Relaxed point defects in Hg3BeTe4 (P-43m)

Each is one defect in a periodic cell, named by the atoms that it adds and removes. Nearby atoms may have rearranged, and its site needn't be the most stable one. Unless it was free, the lattice is the bulk crystal's, which may come from another functional.

One Te vacancy (Be6Hg18Te23, charge +2), relaxed in r2SCAN+rVV10:
47
Lattice="-6.2962 -6.2962 6.2962 -6.2962 6.2962 6.2962 -6.2962 0 -12.5924" pbc="T T T"
Te -7.729 1.383 -7.795
Te -11.143 4.83 -7.736
Hg -9.079 -2.811 -6.633
Be -12.581 0.009 -6.271
Be -6.248 0.087 -6.275
Hg -9.459 3.057 -6.304
Te -7.642 -1.338 -4.813
Te -11.152 1.394 -4.847
Te -4.852 1.482 -4.842
Hg -3.186 -0.053 -3.189
Hg -12.581 3.098 -3.177
Hg -9.428 0.038 -3.121
Hg -12.907 -2.767 -2.792
Te -14.044 1.375 -1.455
Te -4.851 -1.42 -1.406
Te -7.707 1.466 -1.443
Te -11.215 4.865 -1.441
Te -11.085 -1.345 -1.317
Be -6.308 0.011 -0.009
Hg -9.444 3.136 -0.009
Hg -9.409 -3.173 0.072
Be -12.559 0.084 0.068
Te -14.057 -1.424 1.368
Te -7.725 -1.409 1.439
Te -4.902 1.424 1.441
Te -7.739 4.866 1.413
Te -1.462 -1.455 1.46
Te -11.122 1.461 1.483
Hg -6.308 -3.179 3.066
Hg -12.593 -3.098 3.14
Hg -3.249 -0.033 3.123
Hg -6.342 3.142 3.124
Hg -12.508 3.176 3.15
Hg -9.436 -0.031 3.174
Hg -15.407 -0.347 3.492
Te -7.756 -4.854 4.816
Te -4.925 -1.494 4.877
Te -11.158 -1.428 4.874
Te -7.709 1.41 4.871
Te -13.948 1.5 4.911
Be -6.688 5.919 5.913
Hg -9.525 -3.227 6.269
Be -12.571 0.008 6.322
Hg -9.449 3.104 6.262
Te -7.741 -1.493 7.661
Te -11.14 1.424 7.728
Hg -9.465 -0.044 9.375

One Te vacancy (Be6Hg18Te23, charge -2), relaxed in r2SCAN+rVV10:
47
Lattice="-6.2962 -6.2962 6.2962 -6.2962 6.2962 6.2962 -6.2962 0 -12.5924" pbc="T T T"
Hg -9.484 -0.074 -9.117
Te -7.574 1.615 -7.953
Te -11.05 -1.652 -7.38
Be -6.33 0.135 -6.438
Hg -9.35 3.102 -6.354
Be -12.598 -0.082 -6.201
Hg -9.47 -3.747 -5.373
Te -7.721 -1.358 -4.98
Te -11.124 1.453 -4.86
Te -4.912 1.542 -4.925
Hg -12.353 -4.674 -4.703
Te -13.801 -1.605 -4.663
Hg -3.274 0.017 -3.263
Hg -6.346 -3.008 -3.153
Hg -15.54 -0.074 -3.068
Hg -9.47 -0.127 -3.089
Hg -12.554 3.194 -3.149
Te -11.074 5.118 -1.654
Te -11.328 -1.522 -1.563
Te -4.851 -1.39 -1.371
Te -7.722 1.457 -1.439
Te -17.495 -1.297 -1.279
Te -14.016 1.565 -1.329
Hg -9.481 -2.986 -0.103
Be -12.511 0.032 -0.074
Be -0.38 -0.039 -0.05
Hg -9.486 3.266 -0.145
Be -6.279 0.087 0.078
Te -14.046 -1.315 1.414
Te -11.141 1.54 1.405
Te -7.742 4.861 1.439
Te -1.627 -1.488 1.481
Te -7.685 -1.413 1.478
Te -4.812 1.441 1.567
Hg -15.818 0.544 2.833
Hg -12.649 -3.045 3.139
Hg -9.447 0.069 3.125
Hg -6.243 3.22 3.247
Hg -6.201 -3.058 3.286
Te -7.911 -4.814 4.78
Te -11.156 -1.375 4.901
Te -7.689 1.402 4.919
Te -13.986 1.508 4.918
Hg -9.531 3.01 6.333
Be -12.598 0.057 6.352
Hg -9.409 -3.022 6.453
Te -11.155 1.364 7.882

One Te vacancy (Be6Hg18Te23, charge -1, atomic moments summing to 0.6 μB), relaxed in r2SCAN+rVV10:
47
Lattice="-6.2962 -6.2962 6.2962 -6.2962 6.2962 6.2962 -6.2962 0 -12.5924" pbc="T T T"
Hg -9.488 -0.06 -9.11
Te -7.564 1.609 -7.953
Te -11.054 -1.648 -7.392
Be -6.334 0.121 -6.431
Hg -9.365 3.092 -6.364
Be -12.594 -0.09 -6.187
Hg -9.495 -3.709 -5.498
Te -7.741 -1.379 -4.936
Te -4.92 1.543 -4.929
Te -11.123 1.446 -4.848
Hg -12.251 -4.641 -4.668
Te -13.801 -1.624 -4.664
Hg -3.289 0.019 -3.25
Hg -12.54 3.209 -3.156
Hg -6.314 -3.033 -3.14
Hg -15.555 -0.085 -3.099
Hg -9.473 -0.101 -3.055
Te -11.354 -1.532 -1.581
Te -11.077 5.107 -1.631
Te -4.854 -1.385 -1.364
Te -7.721 1.462 -1.423
Te -17.479 -1.307 -1.297
Te -14.033 1.553 -1.35
Hg -9.486 -2.957 -0.105
Be -0.335 -0.058 -0.072
Be -12.533 0.036 -0.083
Hg -9.472 3.277 -0.118
Be -6.29 0.08 0.087
Te -14.055 -1.316 1.395
Te -11.149 1.534 1.394
Te -7.697 -1.414 1.488
Te -1.593 -1.447 1.483
Te -7.74 4.883 1.462
Te -4.821 1.434 1.576
Hg -15.797 0.498 2.82
Hg -12.648 -3.047 3.145
Hg -9.458 0.075 3.132
Hg -6.26 3.207 3.249
Hg -6.208 -3.073 3.277
Te -7.885 -4.812 4.821
Te -11.164 -1.376 4.902
Te -7.687 1.398 4.931
Te -14.018 1.514 4.906
Be -12.604 0.054 6.348
Hg -9.515 3.032 6.316
Hg -9.437 -3.03 6.462
Te -11.151 1.379 7.863

One Te vacancy (Be6Hg18Te23, charge -3, atomic moments summing to 0.6 μB), relaxed in r2SCAN+rVV10:
47
Lattice="-6.2962 -6.2962 6.2962 -6.2962 6.2962 6.2962 -6.2962 0 -12.5924" pbc="T T T"
Hg -9.439 -0.008 -9.184
Te -7.503 1.595 -7.948
Te -11.06 -1.544 -7.48
Be -6.311 0.085 -6.387
Hg -9.244 3.095 -6.31
Be -12.587 -0.047 -6.208
Hg -9.688 -3.702 -5.639
Te -7.735 -1.386 -4.985
Te -11.104 1.473 -4.866
Te -4.918 1.551 -4.908
Te -13.764 -1.605 -4.677
Hg -12.365 -4.755 -4.65
Hg -3.259 0.017 -3.279
Hg -6.404 -3.029 -3.142
Hg -15.508 -0.093 -3.059
Hg -9.452 -0.135 -3.105
Hg -12.51 3.203 -3.103
Te -11.31 -1.518 -1.551
Te -11.042 5.064 -1.55
Te -4.852 -1.396 -1.39
Te -7.712 1.453 -1.422
Te -17.469 -1.291 -1.25
Te -13.971 1.538 -1.335
Hg -9.466 -3.029 -0.131
Be -0.375 -0.025 -0.058
Hg -9.554 3.177 -0.102
Be -12.517 -0.012 -0.032
Be -6.258 0.087 0.068
Te -7.747 4.834 1.428
Te -1.604 -1.512 1.468
Te -7.675 -1.416 1.459
Te -14.102 -1.243 1.478
Te -11.168 1.476 1.472
Te -4.805 1.477 1.544
Hg -16.061 0.779 2.85
Hg -12.703 -3.022 3.118
Hg -9.424 0.024 3.152
Hg -6.193 -3.069 3.261
Hg -6.215 3.267 3.257
Te -7.905 -4.813 4.767
Te -11.161 -1.394 4.915
Te -7.681 1.42 4.905
Te -13.981 1.456 4.928
Hg -9.533 3.016 6.322
Hg -9.38 -3.003 6.439
Be -12.583 0.051 6.379
Te -11.124 1.345 7.891

One interstitial Te atom (Be6Hg18Te25, charge -2), relaxed in r2SCAN+rVV10:
49
Lattice="-6.2962 -6.2962 6.2962 -6.2962 6.2962 6.2962 -6.2962 0 -12.5924" pbc="T T T"
Hg -9.318 -0.08 -9.303
Te -7.612 1.743 -7.99
Te -11.081 -1.478 -7.565
Be -6.154 0.428 -6.516
Hg -9.44 3.016 -6.287
Hg -9.908 -3.755 -6.196
Te -7.719 -0.905 -5.411
Te -11.732 -5.414 -4.918
Te -14.005 -1.437 -4.865
Te -11.233 1.447 -4.799
Hg -6.485 -2.566 -3.536
Te -9.27 -3.383 -3.381
Hg -12.206 -2.876 -3.275
Hg -3.352 -0.028 -3.291
Hg -9.361 -0.09 -3.205
Hg -12.569 3.386 -3.229
Hg -15.542 -0.013 -2.937
Te -4.965 -1.473 -1.456
Te -7.677 1.466 -1.473
Te -11.07 4.996 -1.464
Te -13.98 1.643 -1.334
Te -11.15 -1.148 -1.164
Hg -9.056 -3.278 -0.186
Hg -9.558 3.019 -0.052
Be -6.271 0.058 0.014
Be -12.647 0.191 0.145
Te -11.05 -4.608 1.31
Te -14.118 -1.359 1.432
Te -7.748 -1.338 1.43
Te -4.782 1.339 1.503
Te -7.825 4.657 1.534
Te -11.288 1.584 1.633
Hg -12.6 -3.015 3.115
Hg -6.266 -2.976 3.177
Hg -9.572 -0.029 3.191
Hg -6.243 3.046 3.161
Hg -15.42 0.124 3.417
Te -7.805 -4.945 4.629
Te -4.877 4.763 4.846
Te -7.764 1.378 4.852
Te -11.069 -1.576 5.029
Te -13.414 1.229 5.167
Be -6.65 6.04 6.056
Hg -9.298 -3.346 6.325
Be -6.332 0.02 6.316
Hg -9.739 2.848 6.253
Be -12.48 -0.288 6.659
Te -8.038 4.669 7.575
Te -11.146 1.269 8.033

One interstitial Te atom (Be6Hg18Te25, charge -1, atomic moments summing to 0.7 μB), relaxed in r2SCAN+rVV10:
49
Lattice="-6.2962 -6.2962 6.2962 -6.2962 6.2962 6.2962 -6.2962 0 -12.5924" pbc="T T T"
Hg -9.313 -0.082 -9.301
Te -7.608 1.75 -8.004
Te -11.104 -1.459 -7.584
Be -6.179 0.432 -6.509
Hg -9.439 2.999 -6.286
Hg -9.869 -3.67 -6.209
Te -7.759 -0.937 -5.428
Te -11.687 -5.308 -4.876
Te -11.236 1.454 -4.792
Hg -6.351 -2.469 -3.599
Te -9.144 -3.37 -3.282
Hg -3.323 -0.031 -3.255
Hg -12.203 -2.78 -3.221
Hg -9.376 -0.076 -3.215
Hg -12.545 3.408 -3.206
Hg -15.579 -0.028 -2.977
Te -7.672 1.456 -1.505
Te -4.941 -1.47 -1.427
Te -14.013 1.645 -1.371
Te -11.075 4.984 -1.413
Te -11.13 -1.142 -1.143
Hg -9.047 -3.329 -0.109
Be -6.284 0.058 0.009
Hg -9.546 2.948 -0.047
Be -12.684 0.197 0.102
Te -11.06 -4.632 1.339
Te -14.113 -1.369 1.424
Te -7.76 -1.345 1.422
Te -4.795 1.328 1.513
Te -7.861 4.623 1.542
Te -11.314 1.561 1.631
Hg -12.588 -2.995 3.122
Hg -6.273 -2.981 3.156
Hg -9.579 -0.039 3.19
Hg -6.23 3.059 3.168
Hg -15.557 0.097 3.312
Te -7.771 -4.947 4.665
Te -7.764 1.377 4.835
Te -4.864 4.773 4.863
Te -11.052 -1.595 5.027
Te -13.417 1.23 5.093
Be -6.6 6.046 6.119
Hg -9.304 -3.377 6.348
Be -6.343 0.029 6.315
Hg -9.718 2.822 6.251
Be -12.552 -0.363 6.596
Te -8.021 4.666 7.601
Te -7.723 -1.435 7.718
Te -11.225 1.244 7.96

One interstitial Hg atom (Be6Hg19Te24, charge +2), loosely relaxed in r2SCAN+rVV10:
49
Lattice="-6.2962 -6.2962 6.2962 -6.2962 6.2962 6.2962 -6.2962 0 -12.5924" pbc="T T T"
Te -7.751 1.443 -7.78
Be -6.327 0.029 -6.347
Hg -9.44 3.107 -6.246
Hg -9.889 -2.637 -6
Te -7.678 -1.455 -4.87
Te -4.889 1.408 -4.877
Te -11.184 1.411 -4.828
Te -11.391 -4.846 -4.666
Hg -12.413 3.491 -3.428
Hg -3.161 -0.053 -3.183
Hg -9.411 -0.014 -3.19
Hg -15.684 -0.02 -3.122
Hg -12.823 -2.777 -2.9
Hg -6.035 3.036 -2.922
Te -13.705 1.392 -1.633
Te -7.722 1.392 -1.454
Te -10.946 -1.5 -1.375
Te -17.413 -1.414 -1.386
Te -4.855 -1.415 -1.425
Te -11.161 4.773 -1.33
Be -12.421 -0.095 -0.052
Hg -9.336 -3.322 0.047
Be -6.312 -0.01 0.004
Hg -9.345 3.042 0.085
Hg -15.219 0.853 0.555
Te -1.555 -1.394 1.306
Te -7.731 -1.459 1.408
Te -4.912 1.441 1.447
Te -7.72 4.871 1.411
Te -13.887 -1.556 1.483
Te -11.113 1.38 1.452
Hg -6.364 -3.219 3.063
Hg -9.363 -0.019 3.134
Hg -3.156 0.029 3.109
Hg -12.442 3.164 3.123
Hg -6.266 3.229 3.151
Hg -15.702 -0.11 3.435
Te -5.026 -1.331 4.728
Te -7.755 -4.88 4.797
Te -13.892 1.438 4.828
Te -7.724 1.495 4.825
Te -11.05 -1.392 4.906
Hg -9.532 3.046 6.24
Be -6.345 -6.271 6.257
Hg -9.462 -3.268 6.281
Be -12.554 -0.025 6.307
Be -6.356 0.062 6.28
Te -7.778 -1.446 7.647
Te -11.139 1.379 7.768

One interstitial Hg atom (Be6Hg19Te24, charge +1, atomic moments summing to 0.6 μB), relaxed in r2SCAN+rVV10:
49
Lattice="-6.2962 -6.2962 6.2962 -6.2962 6.2962 6.2962 -6.2962 0 -12.5924" pbc="T T T"
Hg -9.381 -0.034 -9.392
Te -11.158 -1.393 -7.718
Te -7.688 1.456 -7.73
Hg -9.525 3.05 -6.366
Be -12.594 -6.211 -6.283
Be -12.574 0.038 -6.282
Be -6.276 0.048 -6.269
Hg -9.509 -3.076 -6.215
Te -7.689 -1.418 -4.867
Te -11.155 1.411 -4.805
Te -4.796 1.388 -4.836
Te -11.293 -4.743 -4.643
Hg -12.452 3.396 -3.317
Hg -15.69 0.087 -3.186
Hg -6.219 -3.076 -3.143
Hg -9.37 -0.01 -3.147
Hg -3.053 -0.032 -3.107
Hg -12.706 -2.857 -2.963
Hg -6.102 2.985 -2.963
Te -13.859 1.62 -1.514
Te -4.829 -1.396 -1.419
Te -7.733 1.417 -1.362
Te -11.127 4.917 -1.396
Te -11.07 -1.347 -1.338
Hg -9.433 -3.195 0.019
Be -6.278 -0.003 0.024
Hg -9.47 3.142 0.018
Hg -15.729 0.04 0.054
Be -12.549 0.058 0.051
Te -1.475 -1.376 1.342
Te -7.731 -1.428 1.422
Te -4.797 1.37 1.433
Te -7.722 4.879 1.393
Te -13.847 -1.594 1.515
Te -11.132 1.457 1.499
Hg -6.419 2.991 2.981
Hg -6.309 -3.072 3.15
Hg -9.419 -0.042 3.165
Hg -15.577 -0.07 3.253
Te -4.993 4.801 4.737
Te -7.695 -4.798 4.857
Te -11.128 -1.405 4.919
Te -7.728 1.427 4.885
Te -13.946 1.499 4.877
Hg -9.445 -3.169 6.314
Be -12.568 0.039 6.318
Hg -9.472 3.114 6.269
Te -7.742 -1.389 7.698
Te -11.177 1.484 7.763

Te in place of one Be atom (Be5Hg18Te25, charge +2), relaxed in r2SCAN+rVV10:
48
Lattice="-6.2962 -6.2962 6.2962 -6.2962 6.2962 6.2962 -6.2962 0 -12.5924" pbc="T T T"
Te -10.908 4.564 -7.958
Te -7.689 1.4 -7.789
Te -11.178 -1.447 -7.683
Hg -9.342 -3.068 -6.339
Be -6.278 0.023 -6.312
Hg -9.307 2.991 -6.167
Te -7.696 -1.377 -4.862
Te -4.899 1.49 -4.92
Te -11.164 1.413 -4.846
Te -10.862 -4.617 -4.521
Hg -3.312 -0.134 -3.315
Hg -6.314 -3.128 -3.165
Hg -15.636 0.059 -3.226
Hg -9.424 -0.008 -3.14
Hg -12.656 -2.981 -3.024
Hg -12.454 3.058 -3.02
Te -7.704 1.453 -1.467
Te -4.876 -1.436 -1.438
Te -11.144 -1.348 -1.38
Te -14.041 1.414 -1.404
Te -11.132 4.85 -1.389
Hg -9.451 -3.12 -0.008
Be -6.301 0.026 -0.047
Hg -9.444 3.057 -0.002
Be -12.599 0.032 0.051
Te -14.02 -1.438 1.438
Te -7.754 -1.357 1.378
Te -4.847 1.406 1.394
Te -7.76 4.849 1.393
Te -11.184 1.45 1.467
Hg -6.227 -2.981 3.018
Hg -6.421 3.057 3.013
Hg -9.465 -0.01 3.142
Hg -12.567 -3.125 3.161
Hg -3.254 0.072 3.228
Hg -15.572 -0.144 3.323
Te -8.026 -4.607 4.522
Te -7.722 1.416 4.843
Te -11.203 -1.368 4.866
Te -13.991 1.495 4.919
Hg -9.587 2.989 6.146
Te -6.303 -6.277 6.299
Hg -9.558 -3.062 6.328
Be -12.621 0.03 6.323
Be -6.299 0.022 6.298
Te -7.712 -1.453 7.679
Te -11.19 1.402 7.787
Te -7.977 4.574 7.947

Te in place of one Be atom (Be5Hg18Te25, charge +1, atomic moments summing to 0.6 μB), relaxed in r2SCAN+rVV10:
48
Lattice="-6.2962 -6.2962 6.2962 -6.2962 6.2962 6.2962 -6.2962 0 -12.5924" pbc="T T T"
Te -7.69 1.393 -7.821
Te -11.22 -1.459 -7.662
Hg -9.289 -3.05 -6.42
Hg -9.406 3.043 -6.37
Be -6.268 0.045 -6.321
Te -12.99 -5.816 -5.857
Te -7.669 -1.373 -4.877
Te -11.127 1.39 -4.871
Te -4.868 1.475 -4.921
Te -14.279 4.437 -4.596
Te -10.755 -4.509 -4.471
Hg -3.262 -0.167 -3.32
Hg -6.308 -3.12 -3.151
Hg -9.417 -0.027 -3.147
Hg -12.621 -2.954 -3.001
Hg -12.434 2.959 -2.993
Te -7.692 1.45 -1.484
Te -4.85 -1.442 -1.435
Te -14.06 1.341 -1.413
Te -11.142 4.835 -1.401
Te -11.141 -1.313 -1.338
Be -6.274 0.045 -0.056
Hg -9.439 -3.126 -0.027
Hg -9.43 3.064 -0.006
Be -12.612 0.043 0.097
Te -7.741 -1.341 1.345
Te -14.038 -1.489 1.395
Te -4.767 1.382 1.37
Te -7.715 4.808 1.394
Te -11.17 1.46 1.479
Hg -6.148 -2.965 2.923
Hg -6.214 3.081 3.029
Hg -12.572 -3.129 3.125
Hg -9.447 -0.016 3.146
Hg -3.219 -0.065 3.218
Hg -15.585 -0.194 3.274
Te -8.007 -4.544 4.416
Te -11.236 -1.348 4.839
Te -7.674 1.406 4.799
Te -4.849 4.728 4.83
Te -14.009 1.475 4.889
Hg -9.55 2.943 6.118
Hg -9.548 -3.052 6.231
Be -12.639 0.043 6.321
Be -6.335 0.014 6.335
Te -7.746 -1.47 7.703
Te -11.156 1.36 7.764
Hg -9.464 -0.142 9.462

Hg in place of one Te atom (Be6Hg19Te23, charge -2), relaxed in r2SCAN+rVV10:
48
Lattice="-6.2962 -6.2962 6.2962 -6.2962 6.2962 6.2962 -6.2962 0 -12.5924" pbc="T T T"
Hg -9.519 -0.141 -9.359
Te -7.916 1.42 -7.631
Te -11.017 -1.636 -7.483
Be -6.369 -0.013 -6.346
Be -12.585 -0.137 -6.241
Hg -9.476 3.234 -6.139
Hg -9.321 -3.735 -5.895
Hg -11.833 -5.02 -5.248
Te -7.693 -1.475 -4.89
Te -5.012 1.526 -4.929
Te -11.194 1.411 -4.822
Te -13.776 -1.678 -4.715
Hg -9.578 -5.096 -3.411
Hg -3.37 -0.068 -3.369
Hg -15.603 -0.171 -3.2
Hg -9.405 -0.058 -3.174
Hg -6.303 -3.088 -3.06
Hg -12.466 3.303 -3.118
Hg -12.007 -3.713 -2.748
Te -13.91 1.42 -1.563
Te -11.054 5.147 -1.588
Te -4.815 -1.432 -1.358
Te -7.734 1.47 -1.449
Te -11.118 -1.374 -1.328
Be -0.382 -0.114 -0.347
Hg -9.599 3.21 -0.165
Be -12.63 0.008 0.013
Be -6.284 0.05 0.002
Hg -9.385 -3.095 0.094
Te -4.814 1.411 1.449
Te -11.196 1.492 1.434
Te -7.786 4.756 1.429
Te -7.643 -1.387 1.514
Te -14.212 -1.177 1.538
Hg -12.741 -2.985 3.083
Hg -9.514 0.007 3.132
Hg -6.282 3.069 3.171
Hg -6.19 -3.108 3.271
Te -7.97 -4.874 4.608
Te -4.924 4.856 4.837
Te -11.153 -1.471 4.917
Te -7.705 1.322 4.899
Te -13.965 1.446 4.993
Hg -9.327 -3.122 6.373
Be -12.604 -0.075 6.367
Hg -9.473 2.966 6.369
Te -7.824 4.813 7.675
Te -11.178 1.329 7.829

Hg in place of one Te atom (Be6Hg19Te23, charge -4), relaxed in r2SCAN+rVV10:
48
Lattice="-6.2962 -6.2962 6.2962 -6.2962 6.2962 6.2962 -6.2962 0 -12.5924" pbc="T T T"
Hg -9.362 -0.036 -9.345
Te -7.523 1.512 -7.909
Te -11.147 4.735 -7.738
Te -11.1 -1.365 -7.61
Be -6.307 -0.019 -6.388
Hg -9.256 2.969 -6.294
Hg -9.804 -3.506 -5.68
Hg -11.818 -5.407 -5.024
Te -7.751 -1.38 -4.957
Te -11.166 1.436 -4.866
Te -4.915 1.455 -4.941
Te -13.946 -1.404 -4.808
Hg -11.776 -3.15 -3.403
Hg -3.201 0.023 -3.278
Hg -6.395 -2.999 -3.134
Hg -9.383 0 -3.135
Hg -15.603 -0.014 -3.027
Hg -12.561 3.069 -3.031
Te -11.086 4.919 -1.485
Te -4.841 -1.409 -1.406
Te -7.68 1.492 -1.399
Te -11.142 -1.259 -1.29
Te -14.082 1.528 -1.258
Hg -9.699 3.008 -0.069
Hg -9.431 -3.099 -0.01
Be -6.266 0.036 0.002
Be -12.697 0.007 0.094
Te -4.774 1.387 1.417
Te -7.827 4.752 1.361
Te -7.669 -1.393 1.465
Te -14.186 -1.348 1.515
Te -11.275 1.393 1.586
Hg -15.961 0.734 3.003
Hg -6.207 3.165 3.026
Hg -12.642 -3.051 3.052
Hg -9.436 -0.025 3.187
Hg -6.174 -3.047 3.27
Te -7.805 -4.92 4.765
Te -7.752 1.518 4.817
Te -11.149 -1.467 4.922
Te -13.934 1.461 4.973
Be -6.617 5.95 6.067
Be -6.367 0.056 6.252
Hg -9.324 -3.118 6.37
Be -12.623 -0.05 6.366
Hg -9.648 2.946 6.37
Te -7.897 4.636 7.715
Te -11.244 1.293 7.904

Hg in place of one Te atom (Be6Hg19Te23, charge +1, atomic moments summing to 0.6 μB), loosely relaxed in r2SCAN+rVV10:
48
Lattice="-6.2962 -6.2962 6.2962 -6.2962 6.2962 6.2962 -6.2962 0 -12.5924" pbc="T T T"
Te -7.737 1.429 -7.857
Te -11.057 -1.553 -7.552
Be -6.234 0.134 -6.376
Be -12.545 -0.014 -6.32
Hg -9.519 3.073 -6.348
Hg -9.452 -3.307 -5.713
Hg -11.442 -5.096 -4.993
Te -7.6 -1.324 -4.93
Te -4.869 1.511 -4.864
Te -11.153 1.397 -4.827
Hg -6.196 -3.026 -3.192
Hg -9.316 0.019 -3.194
Hg -3.193 -0.039 -3.21
Hg -12.641 3.127 -3.185
Hg -15.651 -0.017 -3.129
Hg -12.76 -2.846 -2.949
Te -7.698 1.5 -1.454
Te -11.185 4.939 -1.547
Te -11.023 -1.364 -1.402
Te -4.829 -1.399 -1.393
Te -14.072 1.519 -1.376
Be -12.55 0.089 -0.06
Hg -9.487 3.176 -0.07
Be -6.299 0.038 -0.002
Hg -9.383 -3.163 0.06
Te -14.044 -1.406 1.291
Te -7.682 -1.421 1.447
Te -11.134 1.473 1.431
Te -7.762 4.874 1.378
Te -4.878 1.417 1.482
Hg -12.604 -3.036 3.123
Hg -9.419 -0.004 3.128
Hg -6.34 3.179 3.116
Hg -6.211 -3.066 3.19
Hg -3.257 -0.15 3.164
Hg -15.472 -0.168 3.287
Te -7.742 -4.874 4.791
Te -13.938 1.537 4.847
Te -11.141 -1.4 4.864
Te -7.695 1.421 4.858
Te -4.89 4.879 4.86
Hg -9.516 -3.262 6.222
Be -6.553 6.11 6.184
Be -12.589 0.025 6.301
Hg -9.53 3.01 6.27
Te -7.739 -1.487 7.629
Te -7.846 4.775 7.707
Te -11.174 1.381 7.804

Hg in place of one Te atom (Be6Hg19Te23, charge -1, atomic moments summing to 0.6 μB), relaxed in r2SCAN+rVV10:
48
Lattice="-6.2962 -6.2962 6.2962 -6.2962 6.2962 6.2962 -6.2962 0 -12.5924" pbc="T T T"
Hg -9.507 -0.169 -9.369
Te -7.835 1.421 -7.715
Te -11.042 -1.648 -7.488
Be -6.336 -0.007 -6.381
Be -12.582 -0.139 -6.223
Hg -9.444 3.22 -6.19
Hg -9.312 -3.512 -5.854
Hg -11.808 -5.014 -5.318
Te -5.028 1.539 -4.922
Te -7.639 -1.432 -4.833
Te -11.181 1.418 -4.836
Te -13.812 -1.67 -4.718
Hg -9.612 -5.165 -3.443
Hg -3.376 -0.053 -3.371
Hg -15.627 -0.168 -3.171
Hg -9.409 -0.002 -3.171
Hg -12.489 3.249 -3.082
Hg -6.271 -3.163 -3.036
Hg -12.056 -3.512 -2.849
Te -11.048 5.141 -1.622
Te -13.993 1.424 -1.47
Te -4.819 -1.448 -1.376
Te -7.724 1.466 -1.434
Te -11.074 -1.36 -1.305
Be -0.405 -0.151 -0.339
Hg -9.562 3.234 -0.157
Be -12.647 0.001 0.038
Be -6.285 0.017 0.001
Hg -9.365 -3.143 0.119
Te -11.175 1.488 1.417
Te -7.78 4.772 1.446
Te -7.649 -1.408 1.513
Te -14.224 -1.188 1.543
Te -4.823 1.38 1.464
Hg -12.737 -2.977 3.124
Hg -9.49 0.013 3.137
Hg -6.299 3.046 3.159
Hg -6.213 -3.148 3.251
Te -7.98 -4.883 4.622
Te -4.938 4.833 4.836
Te -11.141 -1.458 4.915
Te -7.699 1.314 4.92
Te -13.987 1.411 4.982
Hg -9.487 2.974 6.348
Hg -9.369 -3.148 6.37
Be -12.602 -0.077 6.372
Te -7.813 4.782 7.689
Te -11.165 1.323 7.828

Hg in place of one Te atom (Be6Hg19Te23, charge -3, atomic moments summing to 0.6 μB), relaxed in r2SCAN+rVV10:
48
Lattice="-6.2962 -6.2962 6.2962 -6.2962 6.2962 6.2962 -6.2962 0 -12.5924" pbc="T T T"
Hg -9.505 -0.058 -9.38
Te -7.839 1.429 -7.653
Te -11.047 -1.511 -7.553
Be -12.607 -0.071 -6.276
Be -6.372 -0.028 -6.323
Hg -9.431 3.214 -6.181
Hg -9.451 -3.599 -5.818
Hg -11.815 -5.025 -5.33
Te -4.956 1.481 -4.959
Te -13.787 -1.629 -4.75
Te -7.695 -1.449 -4.839
Te -11.18 1.427 -4.837
Hg -3.345 -0.087 -3.348
Hg -15.555 -0.128 -3.19
Hg -9.427 -0.036 -3.14
Hg -12.495 3.223 -3.081
Hg -6.346 -3.12 -3.024
Hg -11.96 -3.637 -2.912
Te -13.95 1.432 -1.457
Te -11.088 5.077 -1.542
Te -4.832 -1.442 -1.355
Te -7.723 1.475 -1.425
Te -11.15 -1.348 -1.317
Hg -9.618 3.175 -0.138
Hg -9.383 -3.077 0.024
Be -12.628 0.025 0.048
Be -6.283 0.047 0.003
Te -4.799 1.435 1.399
Te -7.779 4.744 1.422
Te -7.647 -1.386 1.498
Te -11.204 1.479 1.481
Te -14.176 -1.229 1.554
Hg -15.931 0.958 2.855
Hg -12.694 -3.061 3.044
Hg -6.252 3.069 3.143
Hg -9.484 0.001 3.152
Hg -6.201 -3.094 3.284
Te -7.951 -4.909 4.627
Te -4.896 4.83 4.815
Te -11.169 -1.465 4.901
Te -7.736 1.392 4.898
Te -13.983 1.396 5.002
Be -6.659 6.119 5.969
Hg -9.315 -3.081 6.321
Be -12.595 -0.058 6.383
Hg -9.508 2.996 6.438
Te -7.813 4.8 7.703
Te -11.189 1.317 7.873

Be in place of one Te atom (Be7Hg18Te23, charge +2), loosely relaxed in r2SCAN+rVV10:
48
Lattice="-6.2962 -6.2962 6.2962 -6.2962 6.2962 6.2962 -6.2962 0 -12.5924" pbc="T T T"
Te -7.573 -1.263 -11.163
Hg -9.562 0.268 -9.068
Te -10.957 4.671 -7.9
Te -7.552 1.577 -7.739
Te -11.246 -1.455 -7.626
Hg -9.113 -2.765 -6.457
Be -12.648 0.046 -6.186
Be -6.3 0.149 -6.203
Hg -9.399 3.001 -6.205
Be -13.035 -5.31 -5.308
Te -11.126 1.39 -4.771
Te -13.844 -1.48 -4.714
Te -7.646 -1.275 -4.687
Hg -11.943 -3.895 -3.866
Hg -3.31 -0.17 -3.256
Hg -15.623 0.037 -3.219
Hg -6.375 3.144 -3.187
Hg -12.456 3.181 -3.135
Hg -9.53 -0.058 -2.885
Te -11.405 -1.645 -1.642
Te -4.942 -1.425 -1.437
Te -14.041 1.494 -1.42
Te -7.743 1.479 -1.381
Te -11.196 4.962 -1.378
Te -7.716 -4.687 -1.289
Be -12.582 -0.02 -0.069
Hg -9.512 -2.829 -0.023
Be -6.307 0.039 0.036
Hg -9.439 3.245 0.029
Te -11.079 -4.72 1.446
Te -14.091 -1.369 1.406
Te -11.102 1.382 1.358
Te -4.724 1.385 1.392
Te -7.698 -1.375 1.525
Te -7.671 4.906 1.489
Hg -6.261 3.008 3.032
Hg -12.578 3.014 3.052
Hg -6.3 -3.185 3.179
Hg -9.458 0.03 3.225
Hg -15.438 -0.194 3.486
Te -11.277 -1.353 4.848
Te -7.7 1.484 4.903
Te -7.626 -4.91 5.046
Be -6.583 5.596 5.594
Hg -9.536 3.141 6.16
Be -12.58 0.116 6.353
Hg -9.618 -2.722 6.591
Te -11.102 1.478 7.797
